Relaxed structures: WMoGe4

In WMoGe4, a fraction x of the Ge atoms was replaced by Si. Every composition used one cell of 12 atoms with 8 of these sites, and the atoms and the lattice relaxed.

WMoGe4 (P4/mmm), relaxed in rMS-RPBEl (VASP):
{"group": "P4/mmm", "cell": {"a": 3.316, "c": 8.191}, "sites": [["Ge", "2g", 0, 0, 0.3381], ["Ge", "2h", 0.5, 0.5, 0.1639], ["Mo", "1d", 0.5, 0.5, 0.5], ["W", "1a", 0, 0, 0]]}

WMoGe4 (P4/mmm), relaxed in HSE06 (our DFT code):
{"group": "P4/mmm", "cell": {"a": 3.31, "c": 8.155}, "sites": [["Ge", "2g", 0, 0, 0.3388], ["Ge", "2h", 0.5, 0.5, 0.1624], ["Mo", "1d", 0.5, 0.5, 0.5], ["W", "1a", 0, 0, 0]]}

WMoGe4 (P4/mmm), relaxed in HISS (our DFT code):
{"group": "P4/mmm", "cell": {"a": 3.295, "c": 8.103}, "sites": [["Ge", "2g", 0, 0, 0.3389], ["Ge", "2h", 0.5, 0.5, 0.1624], ["Mo", "1d", 0.5, 0.5, 0.5], ["W", "1a", 0, 0, 0]]}

W2Mo2SiGe7 (I4mm), relaxed in PBEsol (our DFT code):
{"group": "I4mm", "cell": {"a": 4.652, "c": 16.275}, "sites": [["Ge", "2a", 0, 0, 0.3292], ["Ge", "2a", 0, 0, 0.6683], ["Ge", "2a", 0, 0, 0.8308], ["Ge", "4b", 0, 0.5, 0.0831], ["Ge", "4b", 0, 0.5, 0.4187], ["Mo", "4b", 0, 0.5, 0.2485], ["Si", "2a", 0, 0, 0.1695], ["W", "2a", 0, 0, 0.0022], ["W", "2a", 0, 0, 0.4994]]}

W2Mo2SiGe7 (I4mm), relaxed in HSE06 (our DFT code):
{"group": "I4mm", "cell": {"a": 4.662, "c": 16.22}, "sites": [["Ge", "2a", 0, 0, 0.3291], ["Ge", "2a", 0, 0, 0.6685], ["Ge", "2a", 0, 0, 0.8306], ["Ge", "4b", 0, 0.5, 0.0827], ["Ge", "4b", 0, 0.5, 0.4191], ["Mo", "4b", 0, 0.5, 0.2485], ["Si", "2a", 0, 0, 0.1697], ["W", "2a", 0, 0, 0.002], ["W", "2a", 0, 0, 0.4995]]}

W2Mo2Si5Ge3 (I4mm), relaxed in PBEsol (our DFT code):
{"group": "I4mm", "cell": {"a": 4.578, "c": 15.907}, "sites": [["Ge", "2a", 0, 0, 0.9162], ["Ge", "4b", 0, 0.5, 0.1682], ["Mo", "2a", 0, 0, 0.2536], ["Mo", "2a", 0, 0, 0.751], ["Si", "2a", 0, 0, 0.0809], ["Si", "2a", 0, 0, 0.4174], ["Si", "2a", 0, 0, 0.5795], ["Si", "4b", 0, 0.5, 0.3324], ["W", "4b", 0, 0.5, 0.0001]]}

W2Mo2Si5Ge3 (I4mm), relaxed in rMS-RPBEl (VASP):
{"group": "I4mm", "cell": {"a": 4.594, "c": 15.959}, "sites": [["Ge", "2a", 0, 0, 0.9159], ["Ge", "4b", 0, 0.5, 0.1683], ["Mo", "2a", 0, 0, 0.2536], ["Mo", "2a", 0, 0, 0.751], ["Si", "2a", 0, 0, 0.0807], ["Si", "2a", 0, 0, 0.4175], ["Si", "2a", 0, 0, 0.5795], ["Si", "4b", 0, 0.5, 0.3326], ["W", "4b", 0, 0.5, 0.5]]}

W2Mo2Si5Ge3 (I4mm), relaxed in HSE06 (our DFT code):
{"group": "I4mm", "cell": {"a": 4.582, "c": 15.876}, "sites": [["Ge", "2a", 0, 0, 0.9165], ["Ge", "4b", 0, 0.5, 0.1685], ["Mo", "2a", 0, 0, 0.2536], ["Mo", "2a", 0, 0, 0.7512], ["Si", "2a", 0, 0, 0.0806], ["Si", "2a", 0, 0, 0.4177], ["Si", "2a", 0, 0, 0.5792], ["Si", "4b", 0, 0.5, 0.332], ["W", "4b", 0, 0.5, 0.0002]]}

W2Mo2Si5Ge3 (I4mm), relaxed in HISS (our DFT code):
{"group": "I4mm", "cell": {"a": 4.562, "c": 15.788}, "sites": [["Ge", "2a", 0, 0, 0.9166], ["Ge", "4b", 0, 0.5, 0.1685], ["Mo", "2a", 0, 0, 0.2534], ["Mo", "2a", 0, 0, 0.7511], ["Si", "2a", 0, 0, 0.0807], ["Si", "2a", 0, 0, 0.4178], ["Si", "2a", 0, 0, 0.5792], ["Si", "4b", 0, 0.5, 0.3319], ["W", "4b", 0, 0.5, 0.0002]]}

W2Mo2Si7Ge (I4mm), relaxed in PBEsol (our DFT code):
{"group": "I4mm", "cell": {"a": 4.541, "c": 15.722}, "sites": [["Ge", "2a", 0, 0, 0.6676], ["Mo", "4b", 0, 0.5, 0.2514], ["Si", "2a", 0, 0, 0.1687], ["Si", "2a", 0, 0, 0.3322], ["Si", "2a", 0, 0, 0.8338], ["Si", "4b", 0, 0.5, 0.0812], ["Si", "4b", 0, 0.5, 0.4168], ["W", "2a", 0, 0, 0.0005], ["W", "2a", 0, 0, 0.4982]]}

W2Mo2Si7Ge (I4mm), relaxed in HSE06 (our DFT code):
{"group": "I4mm", "cell": {"a": 4.543, "c": 15.689}, "sites": [["Ge", "2a", 0, 0, 0.6679], ["Mo", "4b", 0, 0.5, 0.2514], ["Si", "2a", 0, 0, 0.1691], ["Si", "2a", 0, 0, 0.3319], ["Si", "2a", 0, 0, 0.8334], ["Si", "4b", 0, 0.5, 0.0809], ["Si", "4b", 0, 0.5, 0.4171], ["W", "2a", 0, 0, 0.0005], ["W", "2a", 0, 0, 0.4983]]}

WMoSi4 (P4/mmm), relaxed in rMS-RPBEl (VASP):
{"group": "P4/mmm", "cell": {"a": 3.208, "c": 7.847}, "sites": [["Mo", "1d", 0.5, 0.5, 0.5], ["Si", "2g", 0, 0, 0.3352], ["Si", "2h", 0.5, 0.5, 0.1656], ["W", "1a", 0, 0, 0]]}

WMoSi4 (P4/mmm), relaxed in HISS (our DFT code):
{"group": "P4/mmm", "cell": {"a": 3.185, "c": 7.76}, "sites": [["Mo", "1d", 0.5, 0.5, 0.5], ["Si", "2g", 0, 0, 0.3364], ["Si", "2h", 0.5, 0.5, 0.165], ["W", "1a", 0, 0, 0]]}
